Relaxed structures: P-6m2 MoP(10-10) on Ia-3 Ho2O3(100)

10 cells of MoP(10-10) on 1 of Ho2O3(100), with [1-211] along [001]; the film is strained by +4.4% and +2.8% in the plane and −2.2% along its normal. The learned potential PET-MAD placed the film on the substrate, for up to three pairs of terminations. DFT then relaxed up to 6 Å on each side of the interface, with the rest of the substrate held and the rest of the film rigid, and the same atoms of each slab alone.

The interface (64 Ho, 50 Mo, 96 O and 50 P atoms), relaxed in r2SCAN+rVV10:
260
Lattice="10.4998 0 0 0 10.4998 0 0 0 50.4" pbc="T T F"
O 8.845 6.673 7.125
O 3.603 9.084 7.125
Ho 4.662 7.722 8.291
Ho 9.909 8.031 8.291
Ho 8.025 5.358 8.563
Ho 2.775 10.396 8.562
O 6.487 6.925 9.311
O 1.237 8.829 9.306
O 4.114 1.453 9.435
O 9.361 3.801 9.433
O 3.587 6.316 9.496
O 8.838 9.434 9.5
O 1.332 1.176 9.834
O 6.581 4.077 9.836
O 9.347 6.61 9.888
O 4.095 9.141 9.887
Ho 2.735 2.486 10.781
Ho 7.984 2.767 10.782
Ho 5.275 5.522 10.797
Ho 0.026 10.231 10.796
Ho 5.154 0.298 10.921
Ho 10.405 4.952 10.919
Ho 2.553 7.793 10.856
Ho 7.806 7.957 10.859
O 9.376 1.296 11.92
O 4.125 3.955 11.921
O 1.107 6.496 11.956
O 6.358 9.255 11.956
O 6.526 1.61 12.157
O 1.275 3.642 12.159
O 6.844 6.392 12.238
O 1.592 9.36 12.237
O 3.657 1.135 12.254
O 8.909 4.117 12.254
O 3.962 6.815 12.364
O 9.213 8.938 12.366
Ho 7.878 0.021 13.158
Ho 2.629 5.23 13.158
Ho 4.944 2.639 13.497
Ho 10.195 2.611 13.496
Ho 5.569 7.843 13.514
Ho 0.319 7.907 13.513
Ho 2.625 0 13.875
Ho 7.875 5.25 13.875
O 1.265 1.594 14.675
O 6.515 3.656 14.675
O 9.235 6.844 14.675
O 3.985 8.906 14.675
O 8.906 1.14 14.8
O 3.656 4.11 14.8
O 1.594 6.39 14.8
O 6.844 9.36 14.8
O 4.11 1.265 15.129
O 9.36 3.985 15.129
O 6.39 6.515 15.129
O 1.14 9.235 15.129
Ho 0 0.34 16.16
Ho 2.625 2.625 16.16
Ho 7.875 2.625 16.16
Ho 5.25 4.91 16.16
Ho 0 5.59 16.16
Ho 2.625 7.875 16.16
Ho 7.875 7.875 16.16
Ho 5.25 10.159 16.16
O 6.39 1.265 17.191
O 1.14 3.985 17.191
O 4.11 6.515 17.191
O 9.36 9.235 17.191
O 1.594 1.14 17.52
O 6.844 4.11 17.52
O 8.906 6.39 17.52
O 3.656 9.36 17.52
O 9.235 1.594 17.645
O 3.985 3.656 17.645
O 1.265 6.844 17.645
O 6.515 8.906 17.645
Ho 7.875 0 18.444
Ho 2.625 5.25 18.444
Ho 0.34 2.625 18.785
Ho 5.59 2.625 18.785
Ho 4.91 7.875 18.785
Ho 10.159 7.875 18.785
Ho 2.625 0 19.125
Ho 7.875 5.25 19.125
O 3.985 1.594 19.925
O 9.235 3.656 19.925
O 6.515 6.844 19.925
O 1.265 8.906 19.925
O 6.844 1.14 20.05
O 1.594 4.11 20.05
O 3.656 6.39 20.05
O 8.906 9.36 20.05
O 1.14 1.265 20.378
O 6.39 3.985 20.378
O 9.36 6.515 20.378
O 4.11 9.235 20.378
Ho 5.25 0.34 21.41
Ho 2.625 2.625 21.41
Ho 7.875 2.625 21.41
Ho 0 4.91 21.41
Ho 5.25 5.59 21.41
Ho 2.625 7.875 21.41
Ho 7.875 7.875 21.41
Ho 0 10.159 21.41
O 9.36 1.265 22.441
O 4.11 3.985 22.441
O 1.14 6.515 22.441
O 6.39 9.235 22.441
O 3.656 1.14 22.77
O 8.906 4.11 22.77
O 6.844 6.39 22.77
O 1.594 9.36 22.77
O 6.515 1.594 22.894
O 1.265 3.656 22.894
O 3.985 6.844 22.894
O 9.235 8.906 22.894
Ho 7.891 0.029 23.671
Ho 2.642 5.217 23.677
Ho 4.909 2.635 24.044
Ho 10.175 2.61 24.044
Ho 0.316 7.887 24.035
Ho 5.564 7.868 24.035
Ho 7.881 5.262 24.391
Ho 2.628 10.494 24.399
O 6.526 3.682 25.123
O 1.288 1.573 25.157
O 8.91 1.147 25.277
O 3.647 4.089 25.296
O 1.599 6.382 25.264
O 9.249 6.831 25.344
O 3.998 8.922 25.345
O 6.849 9.373 25.268
O 4.14 1.251 25.625
O 9.393 3.993 25.614
O 6.378 6.533 25.592
O 1.129 9.222 25.602
Ho 7.888 2.672 26.633
Ho 0.125 5.563 26.617
Ho 5.375 10.188 26.627
Ho 10.468 0.297 26.692
Ho 2.658 2.558 26.701
Ho 5.229 4.954 26.677
Ho 2.525 7.759 26.667
Ho 7.769 7.988 26.672
O 3.891 6.389 27.58
O 9.136 9.352 27.596
O 6.472 1.285 27.683
O 1.224 3.967 27.667
O 6.825 4.102 27.933
O 1.495 1.203 27.994
O 1.201 6.771 28.018
O 6.436 8.968 28.02
O 9.184 1.655 28.15
O 4.017 3.586 28.195
Ho 2.562 5.328 28.909
Ho 7.8 10.416 28.923
Ho 0.324 2.556 29.141
Ho 5.731 2.773 29.174
O 5.755 0.468 30.111
O 0.518 4.783 30.085
P 8.764 0.968 31.535
P 7.657 4.079 31.486
P 6.629 7.279 31.5
P 9.746 8.352 31.495
P 2.441 9.377 31.545
P 5.623 0.052 31.639
P 0.316 5.072 31.633
P 3.465 6.197 31.562
P 1.373 1.982 31.651
P 4.497 3.132 31.665
Mo 8.688 6.234 32.5
Mo 1.364 7.293 32.519
Mo 4.534 8.324 32.508
Mo 7.701 9.355 32.539
Mo 3.45 0.965 32.581
Mo 6.673 2.098 32.609
Mo 9.733 3.021 32.593
Mo 2.449 4.107 32.619
Mo 5.603 5.192 32.557
Mo 0.319 10.39 32.563
P 7.163 0.45 34.349
P 9.235 4.655 34.326
P 1.884 5.731 34.345
P 5.054 6.771 34.321
P 8.2 7.786 34.32
P 0.849 8.817 34.335
P 4.015 9.876 34.328
P 10.313 1.474 34.374
P 2.949 2.539 34.393
P 6.088 3.618 34.372
Mo 1.919 0.44 35.23
Mo 5.045 1.494 35.234
Mo 8.202 2.551 35.237
Mo 0.844 3.595 35.235
Mo 3.983 4.651 35.231
Mo 7.162 5.707 35.222
Mo 10.278 6.745 35.221
Mo 2.954 7.8 35.222
Mo 6.115 8.847 35.217
Mo 9.241 9.885 35.229
P 8.723 0.971 37.061
P 1.373 2.021 37.061
P 4.523 3.071 37.061
P 7.673 4.121 37.061
P 0.323 5.171 37.061
P 3.473 6.221 37.061
P 6.623 7.271 37.061
P 9.773 8.321 37.061
P 2.423 9.371 37.061
P 5.573 10.421 37.061
Mo 3.472 0.973 37.957
Mo 6.622 2.023 37.957
Mo 9.772 3.073 37.957
Mo 2.422 4.123 37.957
Mo 5.572 5.173 37.957
Mo 8.722 6.223 37.957
Mo 1.372 7.273 37.957
Mo 4.522 8.323 37.957
Mo 7.672 9.373 37.957
Mo 0.322 10.423 37.957
P 7.144 0.449 39.804
P 10.294 1.499 39.804
P 2.944 2.549 39.804
P 6.094 3.599 39.804
P 9.244 4.649 39.804
P 1.894 5.699 39.804
P 5.044 6.749 39.804
P 8.194 7.798 39.804
P 0.844 8.848 39.804
P 3.994 9.899 39.804
Mo 1.893 0.451 40.688
Mo 5.043 1.501 40.688
Mo 8.193 2.551 40.688
Mo 0.843 3.601 40.688
Mo 3.992 4.651 40.688
Mo 7.143 5.701 40.688
Mo 10.292 6.751 40.688
Mo 2.943 7.801 40.688
Mo 6.092 8.851 40.688
Mo 9.242 9.901 40.688
P 8.708 0.972 42.597
P 1.358 2.022 42.597
P 4.508 3.071 42.597
P 7.658 4.122 42.597
P 0.308 5.171 42.597
P 3.458 6.221 42.597
P 6.608 7.271 42.597
P 9.758 8.321 42.597
P 2.408 9.371 42.597
P 5.558 10.421 42.597
Mo 3.457 0.971 43.177
Mo 6.607 2.021 43.177
Mo 9.757 3.071 43.177
Mo 2.407 4.121 43.177
Mo 5.557 5.171 43.177
Mo 8.707 6.221 43.177
Mo 1.357 7.271 43.177
Mo 4.507 8.321 43.177
Mo 7.657 9.371 43.177
Mo 0.307 10.421 43.177

The slab of Ia-3 Ho2O3(100) alone (64 Ho and 96 O atoms), relaxed in r2SCAN+rVV10:
160
Lattice="10.4998 0 0 0 10.4998 0 0 0 38.4" pbc="T T F"
O 8.845 6.673 7.539
O 3.603 9.084 7.539
Ho 4.662 7.722 8.704
Ho 9.909 8.031 8.704
Ho 8.025 5.358 8.977
Ho 2.775 10.396 8.976
O 6.487 6.925 9.724
O 1.237 8.829 9.72
O 4.114 1.453 9.848
O 9.361 3.801 9.846
O 3.587 6.316 9.91
O 8.838 9.434 9.913
O 1.332 1.176 10.247
O 6.581 4.077 10.249
O 9.347 6.61 10.301
O 4.095 9.141 10.301
Ho 2.735 2.486 11.194
Ho 7.984 2.767 11.195
Ho 5.275 5.522 11.211
Ho 0.026 10.231 11.21
Ho 5.154 0.298 11.335
Ho 10.405 4.952 11.333
Ho 2.553 7.793 11.269
Ho 7.806 7.957 11.272
O 9.376 1.296 12.333
O 4.125 3.955 12.334
O 1.107 6.496 12.369
O 6.358 9.255 12.37
O 6.526 1.61 12.57
O 1.275 3.642 12.572
O 1.592 9.36 12.65
O 3.657 1.135 12.667
O 8.909 4.117 12.668
O 6.844 6.392 12.651
O 3.962 6.815 12.777
O 9.213 8.938 12.779
Ho 7.878 0.021 13.571
Ho 2.629 5.23 13.571
Ho 4.944 2.639 13.91
Ho 10.195 2.611 13.909
Ho 5.569 7.843 13.927
Ho 0.319 7.907 13.927
Ho 2.625 0 14.289
Ho 7.875 5.25 14.289
O 1.265 1.594 15.088
O 6.515 3.656 15.088
O 9.235 6.844 15.088
O 3.985 8.906 15.088
O 8.906 1.14 15.213
O 3.656 4.11 15.213
O 1.594 6.39 15.213
O 6.844 9.36 15.213
O 4.11 1.265 15.542
O 9.36 3.985 15.542
O 6.39 6.515 15.542
O 1.14 9.235 15.542
Ho 0 0.34 16.573
Ho 2.625 2.625 16.573
Ho 7.875 2.625 16.573
Ho 5.25 4.91 16.573
Ho 0 5.59 16.573
Ho 2.625 7.875 16.573
Ho 7.875 7.875 16.573
Ho 5.25 10.159 16.573
O 6.39 1.265 17.604
O 1.14 3.985 17.604
O 4.11 6.515 17.604
O 9.36 9.235 17.604
O 1.594 1.14 17.933
O 6.844 4.11 17.933
O 8.906 6.39 17.933
O 3.656 9.36 17.933
O 9.235 1.594 18.058
O 3.985 3.656 18.058
O 1.265 6.844 18.058
O 6.515 8.906 18.058
Ho 7.875 0 18.858
Ho 2.625 5.25 18.858
Ho 0.34 2.625 19.198
Ho 5.59 2.625 19.198
Ho 4.91 7.875 19.198
Ho 10.159 7.875 19.198
Ho 2.625 0 19.538
Ho 7.875 5.25 19.538
O 3.985 1.594 20.338
O 9.235 3.656 20.338
O 6.515 6.844 20.338
O 1.265 8.906 20.338
O 6.844 1.14 20.463
O 1.594 4.11 20.463
O 3.656 6.39 20.463
O 8.906 9.36 20.463
O 1.14 1.265 20.792
O 6.39 3.985 20.792
O 9.36 6.515 20.792
O 4.11 9.235 20.792
Ho 5.25 0.34 21.823
Ho 2.625 2.625 21.823
Ho 7.875 2.625 21.823
Ho 0 4.91 21.823
Ho 5.25 5.59 21.823
Ho 2.625 7.875 21.823
Ho 7.875 7.875 21.823
Ho 0 10.159 21.823
O 9.36 1.265 22.854
O 4.11 3.985 22.854
O 1.14 6.515 22.854
O 6.39 9.235 22.854
O 3.656 1.14 23.183
O 8.906 4.11 23.183
O 6.844 6.39 23.183
O 1.594 9.36 23.183
O 6.515 1.594 23.308
O 1.265 3.656 23.308
O 3.985 6.844 23.308
O 9.235 8.906 23.308
Ho 7.895 0.031 24.09
Ho 2.645 5.219 24.09
Ho 4.931 2.646 24.449
Ho 10.181 2.604 24.449
Ho 0.318 7.892 24.458
Ho 5.568 7.858 24.458
Ho 7.877 5.275 24.809
Ho 2.627 10.474 24.809
O 1.292 1.557 25.561
O 6.541 3.692 25.561
O 8.918 1.149 25.706
O 3.668 4.101 25.706
O 1.605 6.377 25.686
O 6.855 9.373 25.686
O 9.237 6.855 25.774
O 3.987 8.894 25.774
O 4.146 1.243 25.985
O 9.396 4.007 25.985
O 6.388 6.546 26.028
O 1.138 9.204 26.028
Ho 0.109 5.556 26.993
Ho 5.359 10.193 26.993
Ho 10.486 0.287 27.121
Ho 2.703 2.537 27.06
Ho 7.953 2.712 27.06
Ho 5.236 4.962 27.121
Ho 2.523 7.716 27.133
Ho 7.773 8.034 27.133
O 6.418 1.357 27.996
O 1.168 3.892 27.995
O 3.925 6.397 28.041
O 9.175 9.352 28.041
O 1.654 1.093 28.401
O 6.904 4.156 28.401
O 1.158 6.685 28.473
O 6.408 9.065 28.473
O 9.262 1.69 28.583
O 4.012 3.56 28.584
Ho 7.737 0.126 29.309
Ho 2.487 5.124 29.309
Ho 0.587 2.492 29.583
Ho 5.838 2.757 29.583
O 6.88 1.393 30.729
O 1.629 3.857 30.729

The strained slab of P-6m2 MoP(10-10) alone (50 Mo and 50 P atoms), relaxed in r2SCAN+rVV10:
100
Lattice="10.4998 0 0 0 10.4998 0 0 0 25.6" pbc="T T F"
P 8.679 0.97 6.924
P 1.329 2.019 6.924
P 4.479 3.069 6.924
P 7.629 4.119 6.924
P 0.279 5.169 6.924
P 3.429 6.219 6.924
P 6.579 7.269 6.924
P 9.729 8.319 6.924
P 2.379 9.369 6.924
P 5.529 10.419 6.924
Mo 3.429 0.969 7.884
Mo 6.579 2.019 7.884
Mo 9.729 3.069 7.884
Mo 2.379 4.119 7.884
Mo 5.529 5.169 7.884
Mo 8.679 6.219 7.884
Mo 1.329 7.269 7.884
Mo 4.479 8.319 7.884
Mo 7.629 9.369 7.884
Mo 0.279 10.419 7.884
P 7.104 0.444 9.668
P 10.254 1.494 9.668
P 2.904 2.544 9.668
P 6.054 3.594 9.668
P 9.204 4.644 9.668
P 1.854 5.694 9.668
P 5.004 6.744 9.668
P 8.153 7.794 9.668
P 0.804 8.844 9.668
P 3.954 9.893 9.668
Mo 1.854 0.444 10.551
Mo 5.003 1.494 10.551
Mo 8.153 2.544 10.551
Mo 0.804 3.594 10.551
Mo 3.953 4.644 10.551
Mo 7.104 5.694 10.551
Mo 10.253 6.744 10.551
Mo 2.904 7.794 10.551
Mo 6.053 8.844 10.551
Mo 9.203 9.894 10.551
P 8.679 0.969 12.382
P 1.329 2.019 12.382
P 4.479 3.069 12.382
P 7.629 4.119 12.382
P 0.279 5.169 12.382
P 3.429 6.219 12.382
P 6.579 7.269 12.382
P 9.729 8.319 12.382
P 2.379 9.368 12.382
P 5.529 10.418 12.382
Mo 3.428 0.97 13.278
Mo 6.578 2.02 13.278
Mo 9.728 3.07 13.278
Mo 2.378 4.12 13.278
Mo 5.528 5.17 13.278
Mo 8.678 6.22 13.278
Mo 1.328 7.27 13.278
Mo 4.478 8.32 13.278
Mo 7.628 9.37 13.278
Mo 0.278 10.42 13.278
P 7.099 0.446 15.125
P 10.249 1.496 15.125
P 2.899 2.546 15.125
P 6.049 3.596 15.125
P 9.199 4.646 15.125
P 1.849 5.696 15.125
P 4.999 6.746 15.125
P 8.149 7.796 15.125
P 0.799 8.846 15.125
P 3.949 9.896 15.125
Mo 1.848 0.448 16.009
Mo 4.998 1.498 16.009
Mo 8.148 2.548 16.009
Mo 0.798 3.598 16.009
Mo 3.948 4.648 16.009
Mo 7.098 5.698 16.009
Mo 10.248 6.748 16.009
Mo 2.898 7.798 16.009
Mo 6.048 8.848 16.009
Mo 9.198 9.898 16.009
P 8.664 0.969 17.918
P 1.314 2.019 17.918
P 4.464 3.069 17.918
P 7.614 4.119 17.918
P 0.264 5.169 17.918
P 3.414 6.219 17.918
P 6.564 7.269 17.918
P 9.714 8.319 17.918
P 2.364 9.369 17.918
P 5.514 10.419 17.918
Mo 3.413 0.968 18.498
Mo 6.563 2.018 18.498
Mo 9.713 3.068 18.498
Mo 2.363 4.118 18.498
Mo 5.513 5.168 18.498
Mo 8.663 6.218 18.498
Mo 1.313 7.268 18.498
Mo 4.463 8.318 18.498
Mo 7.613 9.368 18.498
Mo 0.263 10.418 18.498

The interface (64 Ho, 50 Mo, 96 O and 50 P atoms), relaxed in r2SCAN+rVV10:
260
Lattice="10.4998 0 0 0 10.4998 0 0 0 50.4" pbc="T T F"
O 3.677 9.161 7.099
Ho 0.557 2.862 8.325
Ho 4.654 7.754 8.285
Ho 2.779 10.313 8.613
Ho 7.86 5.265 8.839
O 9.245 3.52 9.078
O 6.533 6.981 9.126
O 3.991 1.462 9.436
O 1.083 1.261 9.507
O 1.555 4.096 9.52
O 3.67 6.383 9.539
O 1.288 8.959 9.504
O 4.166 9.145 9.89
O 6.629 4.068 9.996
O 9.12 6.418 10.027
O 7.635 0.222 10.151
Ho 5.385 0.322 10.786
Ho 7.992 2.403 10.788
Ho 2.751 2.59 10.838
Ho 7.696 7.997 10.833
Ho 0.023 10.147 10.826
Ho 0.01 4.958 10.948
Ho 5.2 5.531 10.892
Ho 2.555 7.813 10.871
O 4.124 3.954 11.93
O 9.545 1.265 11.993
O 1.098 6.508 11.987
O 6.269 9.219 12.058
O 8.922 4.049 12.213
O 6.831 6.456 12.192
O 9.211 8.884 12.2
O 3.699 1.117 12.259
O 6.561 1.648 12.334
O 1.302 3.641 12.346
O 1.528 9.398 12.271
O 3.953 6.789 12.396
Ho 7.875 0.004 13.13
Ho 2.616 5.223 13.221
Ho 4.937 2.592 13.521
Ho 10.196 2.64 13.539
Ho 0.303 7.9 13.525
Ho 5.541 7.85 13.553
Ho 2.625 0 13.892
Ho 7.875 5.25 13.892
O 1.265 1.594 14.692
O 6.515 3.656 14.692
O 9.235 6.844 14.692
O 3.985 8.906 14.692
O 8.906 1.14 14.816
O 3.656 4.11 14.816
O 1.594 6.39 14.816
O 6.844 9.36 14.816
O 4.11 1.265 15.145
O 9.36 3.985 15.145
O 6.39 6.515 15.145
O 1.14 9.235 15.145
Ho 0 0.34 16.176
Ho 2.625 2.625 16.176
Ho 7.875 2.625 16.176
Ho 5.25 4.91 16.176
Ho 0 5.59 16.176
Ho 2.625 7.875 16.176
Ho 7.875 7.875 16.176
Ho 5.25 10.159 16.176
O 6.39 1.265 17.207
O 1.14 3.985 17.207
O 4.11 6.515 17.207
O 9.36 9.235 17.207
O 1.594 1.14 17.536
O 6.844 4.11 17.536
O 8.906 6.39 17.536
O 3.656 9.36 17.536
O 9.235 1.594 17.661
O 3.985 3.656 17.661
O 1.265 6.844 17.661
O 6.515 8.906 17.661
Ho 7.875 0 18.461
Ho 2.625 5.25 18.461
Ho 0.34 2.625 18.801
Ho 5.59 2.625 18.801
Ho 4.91 7.875 18.801
Ho 10.159 7.875 18.801
Ho 2.625 0 19.141
Ho 7.875 5.25 19.141
O 3.985 1.594 19.942
O 9.235 3.656 19.942
O 6.515 6.844 19.942
O 1.265 8.906 19.942
O 6.844 1.14 20.066
O 1.594 4.11 20.066
O 3.656 6.39 20.066
O 8.906 9.36 20.066
O 1.14 1.265 20.395
O 6.39 3.985 20.395
O 9.36 6.515 20.395
O 4.11 9.235 20.395
Ho 5.25 0.34 21.426
Ho 2.625 2.625 21.426
Ho 7.875 2.625 21.426
Ho 0 4.91 21.426
Ho 5.25 5.59 21.426
Ho 2.625 7.875 21.426
Ho 7.875 7.875 21.426
Ho 0 10.159 21.426
O 9.36 1.265 22.457
O 4.11 3.985 22.457
O 1.14 6.515 22.457
O 6.39 9.235 22.457
O 3.656 1.14 22.786
O 8.906 4.11 22.786
O 6.844 6.39 22.786
O 1.594 9.36 22.786
O 6.515 1.594 22.911
O 1.265 3.656 22.911
O 3.985 6.844 22.911
O 9.235 8.906 22.911
Ho 7.896 0.017 23.717
Ho 2.633 5.221 23.737
Ho 4.935 2.635 24.048
Ho 0.301 7.862 24.026
Ho 5.582 7.872 24.046
Ho 10.174 2.595 24.055
Ho 2.612 0.007 24.444
Ho 7.878 5.239 24.377
O 1.273 1.604 25.21
O 6.547 3.668 25.189
O 9.22 6.823 25.201
O 8.944 1.122 25.321
O 3.674 4.059 25.331
O 1.592 6.418 25.344
O 6.838 9.359 25.296
O 3.973 8.893 25.359
O 4.214 1.248 25.574
O 9.393 3.983 25.614
O 6.375 6.521 25.638
O 1.04 9.19 25.587
Ho 5.34 10.165 26.627
Ho 2.675 2.477 26.747
Ho 7.987 2.652 26.705
Ho 5.251 4.922 26.656
Ho 10.493 5.522 26.664
Ho 7.823 7.808 26.719
Ho 2.505 7.852 26.662
Ho 0.117 0.321 26.807
O 2.185 0.468 27.554
O 1.366 4.088 27.592
O 3.851 6.364 27.578
O 6.417 1.296 27.706
O 9.402 9.174 27.94
O 6.784 4.049 28.011
O 8.969 6.387 28.018
O 6.553 9.002 28.043
O 9.199 1.48 28.111
O 4.009 3.555 28.244
O 1.232 6.909 28.255
Ho 7.855 0.005 28.848
Ho 2.619 5.211 28.823
Ho 5.703 2.749 29.138
Ho 10.039 7.616 29.229
O 6.169 0.683 30.309
P 2.909 1.561 31.648
P 3.931 4.677 31.624
P 0.806 5.761 31.604
P 8.181 6.789 31.646
P 1.807 8.854 31.617
P 9.19 9.879 31.623
P 10.245 2.581 31.653
P 7.079 3.639 31.692
P 4.985 7.822 31.668
P 6.054 0.528 31.853
Mo 0.794 0.488 32.632
Mo 1.835 3.619 32.636
Mo 9.207 4.666 32.638
Mo 6.032 5.75 32.647
Mo 2.889 6.8 32.644
Mo 3.9 9.929 32.638
Mo 8.209 1.548 32.686
Mo 4.953 2.624 32.699
Mo 10.25 7.828 32.67
Mo 7.102 8.845 32.657
P 4.455 1.004 34.45
P 1.314 2.058 34.419
P 8.669 3.123 34.444
P 2.363 5.204 34.425
P 9.722 6.244 34.438
P 6.563 7.303 34.44
P 3.416 8.363 34.429
P 0.272 9.416 34.433
P 7.627 10.443 34.449
P 5.519 4.177 34.458
Mo 9.715 1.014 35.316
Mo 6.574 2.059 35.325
Mo 3.407 3.112 35.323
Mo 0.268 4.157 35.319
Mo 7.621 5.212 35.321
Mo 4.461 6.26 35.318
Mo 1.326 7.307 35.32
Mo 8.668 8.355 35.324
Mo 5.511 9.406 35.319
Mo 2.368 10.456 35.318
P 6.042 0.484 37.151
P 2.892 1.534 37.151
P 10.242 2.584 37.151
P 7.092 3.634 37.151
P 3.942 4.684 37.151
P 0.792 5.734 37.151
P 8.142 6.784 37.151
P 4.992 7.834 37.151
P 1.843 8.884 37.151
P 9.192 9.934 37.151
Mo 0.791 0.482 38.047
Mo 8.141 1.532 38.047
Mo 4.991 2.582 38.047
Mo 1.841 3.632 38.047
Mo 9.191 4.682 38.047
Mo 6.041 5.732 38.047
Mo 2.891 6.782 38.047
Mo 10.241 7.832 38.047
Mo 7.091 8.882 38.047
Mo 3.941 9.932 38.047
P 4.463 1.007 39.894
P 1.313 2.057 39.894
P 8.663 3.106 39.894
P 5.513 4.157 39.894
P 2.363 5.207 39.894
P 9.713 6.256 39.894
P 6.563 7.306 39.894
P 3.413 8.356 39.894
P 0.263 9.406 39.894
P 7.613 10.456 39.894
Mo 9.711 1.004 40.778
Mo 6.562 2.054 40.778
Mo 3.412 3.104 40.778
Mo 0.262 4.154 40.778
Mo 7.612 5.204 40.778
Mo 4.462 6.254 40.778
Mo 1.312 7.304 40.778
Mo 8.662 8.354 40.778
Mo 5.512 9.404 40.778
Mo 2.362 10.454 40.778
P 6.027 0.484 42.687
P 2.877 1.534 42.687
P 10.227 2.584 42.687
P 7.077 3.634 42.687
P 3.928 4.684 42.687
P 0.777 5.734 42.687
P 8.127 6.783 42.687
P 4.977 7.833 42.687
P 1.827 8.883 42.687
P 9.177 9.934 42.687
Mo 0.776 0.484 43.267
Mo 8.126 1.534 43.267
Mo 4.976 2.584 43.267
Mo 1.826 3.634 43.267
Mo 9.176 4.684 43.267
Mo 6.026 5.734 43.267
Mo 2.876 6.784 43.267
Mo 10.226 7.834 43.267
Mo 7.076 8.884 43.267
Mo 3.926 9.934 43.267

The slab of Ia-3 Ho2O3(100) alone (64 Ho and 96 O atoms), relaxed in r2SCAN+rVV10:
160
Lattice="10.4998 0 0 0 10.4998 0 0 0 38.4" pbc="T T F"
O 3.677 9.161 7.494
Ho 0.557 2.862 8.719
Ho 4.654 7.754 8.68
Ho 2.779 10.313 9.007
Ho 7.86 5.265 9.233
O 9.245 3.52 9.472
O 6.533 6.981 9.52
O 3.991 1.462 9.83
O 1.083 1.261 9.901
O 1.555 4.096 9.915
O 3.67 6.383 9.933
O 1.288 8.959 9.899
O 4.166 9.145 10.284
O 6.629 4.068 10.39
O 9.12 6.418 10.421
O 7.635 0.222 10.545
Ho 5.385 0.322 11.18
Ho 7.992 2.403 11.183
Ho 2.751 2.59 11.232
Ho 7.696 7.997 11.227
Ho 0.023 10.147 11.22
Ho 0.01 4.958 11.342
Ho 5.2 5.531 11.286
Ho 2.555 7.813 11.265
O 4.124 3.954 12.324
O 9.545 1.265 12.387
O 1.098 6.508 12.381
O 6.269 9.219 12.452
O 8.922 4.049 12.608
O 6.831 6.456 12.587
O 9.211 8.884 12.595
O 3.699 1.117 12.653
O 6.561 1.648 12.728
O 1.302 3.641 12.74
O 1.528 9.398 12.665
O 3.953 6.789 12.791
Ho 7.875 0.004 13.525
Ho 2.616 5.223 13.615
Ho 4.937 2.592 13.915
Ho 10.196 2.64 13.933
Ho 5.541 7.85 13.948
Ho 0.303 7.9 13.919
Ho 2.625 0 14.286
Ho 7.875 5.25 14.286
O 1.265 1.594 15.086
O 6.515 3.656 15.086
O 9.235 6.844 15.086
O 3.985 8.906 15.086
O 8.906 1.14 15.21
O 3.656 4.11 15.21
O 1.594 6.39 15.21
O 6.844 9.36 15.21
O 4.11 1.265 15.539
O 9.36 3.985 15.539
O 6.39 6.515 15.539
O 1.14 9.235 15.539
Ho 0 0.34 16.57
Ho 2.625 2.625 16.57
Ho 7.875 2.625 16.57
Ho 5.25 4.91 16.57
Ho 0 5.59 16.57
Ho 2.625 7.875 16.57
Ho 7.875 7.875 16.57
Ho 5.25 10.159 16.57
O 6.39 1.265 17.602
O 1.14 3.985 17.602
O 4.11 6.515 17.602
O 9.36 9.235 17.602
O 1.594 1.14 17.93
O 6.844 4.11 17.93
O 8.906 6.39 17.93
O 3.656 9.36 17.93
O 9.235 1.594 18.055
O 3.985 3.656 18.055
O 1.265 6.844 18.055
O 6.515 8.906 18.055
Ho 7.875 0 18.855
Ho 2.625 5.25 18.855
Ho 0.34 2.625 19.195
Ho 5.59 2.625 19.195
Ho 4.91 7.875 19.195
Ho 10.159 7.875 19.195
Ho 2.625 0 19.536
Ho 7.875 5.25 19.536
O 3.985 1.594 20.336
O 9.235 3.656 20.336
O 6.515 6.844 20.336
O 1.265 8.906 20.336
O 6.844 1.14 20.46
O 1.594 4.11 20.46
O 3.656 6.39 20.46
O 8.906 9.36 20.46
O 1.14 1.265 20.789
O 6.39 3.985 20.789
O 9.36 6.515 20.789
O 4.11 9.235 20.789
Ho 5.25 0.34 21.82
Ho 2.625 2.625 21.82
Ho 7.875 2.625 21.82
Ho 0 4.91 21.82
Ho 5.25 5.59 21.82
Ho 2.625 7.875 21.82
Ho 7.875 7.875 21.82
Ho 0 10.159 21.82
O 9.36 1.265 22.852
O 4.11 3.985 22.852
O 1.14 6.515 22.852
O 6.39 9.235 22.852
O 3.656 1.14 23.18
O 8.906 4.11 23.18
O 6.844 6.39 23.18
O 1.594 9.36 23.18
O 6.515 1.594 23.305
O 1.265 3.656 23.305
O 3.985 6.844 23.305
O 9.235 8.906 23.305
Ho 7.861 10.489 24.107
Ho 2.625 5.27 24.157
Ho 4.957 2.648 24.409
Ho 10.186 2.614 24.438
Ho 0.308 7.868 24.426
Ho 5.574 7.895 24.445
Ho 7.883 5.278 24.759
Ho 2.625 10.497 24.844
O 6.541 3.714 25.563
O 9.198 6.862 25.6
O 3.948 8.859 25.595
O 8.951 1.111 25.689
O 1.566 6.459 25.744
O 6.804 9.371 25.702
O 1.279 1.602 25.773
O 3.681 4.053 25.77
O 4.217 1.292 25.912
O 9.396 4.001 25.987
O 6.381 6.539 26.046
O 0.972 9.235 25.974
Ho 10.476 5.578 27.001
Ho 10.434 0.347 27.081
Ho 2.803 2.543 27.083
Ho 7.948 2.69 27.073
Ho 5.314 4.951 27.061
Ho 7.744 7.912 27.105
Ho 2.525 8.091 27.137
Ho 5.11 10.168 27.143
O 2.962 10.176 27.822
O 1.403 4.127 27.854
O 3.848 6.399 27.895
O 6.341 1.346 28.028
O 9.201 1.527 28.429
O 6.829 4.087 28.402
O 8.947 6.438 28.409
O 9.411 9.228 28.378
O 6.51 9.039 28.493
O 3.966 3.535 28.779
O 1.217 6.958 28.77
Ho 2.635 5.238 29.061
Ho 7.714 0.182 29.293
Ho 5.827 2.707 29.605
Ho 9.966 7.668 29.568
O 6.838 1.325 30.795
